Relaxed surfaces of Ba2MoO4 (I4/mmm)

Miller indices refer to the conventional cell with roughly a = 4.2 Å, c = 13.4 Å. A slab's termination, or an adsorbate's site, needn't be the most stable one. Unless it was free, the lattice is the bulk crystal's, which may come from another functional.

A (001) slab with N added as an adsorbate (Ba16Mo8NO32, net moment 1.6 μB), relaxed in RPBE with the first 36 atoms held:
57
Lattice="8.1065 0 0 0 8.2052 0 0 0 26.9133" pbc="T T F"
O 0 4.1 6.678
O 4.053 4.1 6.678
O 0 8.203 6.678
O 4.053 8.203 6.678
Ba 2.027 2.05 6.756
Ba 6.08 2.05 6.756
Ba 2.027 6.152 6.756
Ba 6.08 6.152 6.756
O 0 2.049 8.742
O 4.053 2.049 8.742
Mo 0 4.101 8.748
Mo 4.053 4.101 8.748
O 0 6.152 8.742
O 4.053 6.152 8.742
Mo 0 8.203 8.748
Mo 4.053 8.203 8.748
O 2.027 4.1 8.75
O 6.08 4.1 8.75
O 2.027 8.203 8.75
O 6.08 8.203 8.75
Ba 2.027 2.049 10.789
Ba 6.08 2.049 10.789
Ba 2.027 6.152 10.789
Ba 6.08 6.152 10.789
O 0 4.101 10.884
O 4.053 4.101 10.884
O 0 8.203 10.884
O 4.053 8.203 10.884
O 2.027 2.048 13.529
O 6.08 2.048 13.529
O 2.027 6.151 13.529
O 6.08 6.151 13.529
Ba 0 4.1 13.625
Ba 4.053 4.1 13.625
Ba 0 8.202 13.625
Ba 4.053 8.202 13.625
Mo 2.027 2.048 15.643
Mo 6.08 2.048 15.65
O 2.027 4.098 15.605
Mo 2.027 6.15 15.576
O 4.062 6.151 15.601
Mo 6.08 6.151 15.642
O 8.097 6.151 15.601
O 2.027 8.204 15.607
O 4.056 2.048 15.654
O 8.103 2.048 15.654
O 6.08 4.1 15.66
O 6.08 8.202 15.66
O 2.027 6.151 17.498
Ba 4.081 0.015 17.702
Ba 8.078 0.015 17.702
O 2.027 2.05 17.683
Ba 4.082 4.08 17.702
Ba 8.078 4.08 17.702
O 6.08 6.151 17.689
O 6.08 2.05 17.757
N 2.027 6.157 18.867

A (001) slab with Cl added as an adsorbate (Ba16ClMo8O32, net moment 0.7 μB), relaxed in RPBE with the first 36 atoms held:
57
Lattice="8.1065 0 0 0 8.2052 0 0 0 26.9133" pbc="T T F"
O 0 4.1 6.678
O 4.053 4.1 6.678
O 0 8.203 6.678
O 4.053 8.203 6.678
Ba 2.027 2.05 6.756
Ba 6.08 2.05 6.756
Ba 2.027 6.152 6.756
Ba 6.08 6.152 6.756
O 0 2.049 8.742
O 4.053 2.049 8.742
Mo 0 4.101 8.748
Mo 4.053 4.101 8.748
O 0 6.152 8.742
O 4.053 6.152 8.742
Mo 0 8.203 8.748
Mo 4.053 8.203 8.748
O 2.027 4.1 8.75
O 6.08 4.1 8.75
O 2.027 8.203 8.75
O 6.08 8.203 8.75
Ba 2.027 2.049 10.789
Ba 6.08 2.049 10.789
Ba 2.027 6.152 10.789
Ba 6.08 6.152 10.789
O 0 4.101 10.884
O 4.053 4.101 10.884
O 0 8.203 10.884
O 4.053 8.203 10.884
O 2.027 2.048 13.529
O 6.08 2.048 13.529
O 2.027 6.151 13.529
O 6.08 6.151 13.529
Ba 0 4.1 13.625
Ba 4.053 4.1 13.625
Ba 0 8.202 13.625
Ba 4.053 8.202 13.625
O 2.027 8.187 15.55
Mo 2.027 2.044 15.634
O 0.001 2.051 15.636
O 4.052 2.051 15.636
O 6.08 4.093 15.646
Mo 2.027 6.15 15.633
O 4.059 6.147 15.635
O 8.1 6.147 15.635
O 6.08 0.004 15.67
Mo 6.08 2.073 15.659
O 2.027 4.12 15.683
Mo 6.08 6.126 15.661
O 2.027 1.909 17.598
O 2.027 6.293 17.563
Ba 4.075 0.001 17.671
Ba 8.084 0.001 17.671
O 6.08 2.062 17.697
O 6.08 6.138 17.696
Ba 0.041 4.089 17.852
Ba 4.012 4.089 17.852
Cl 2.027 4.135 20.265
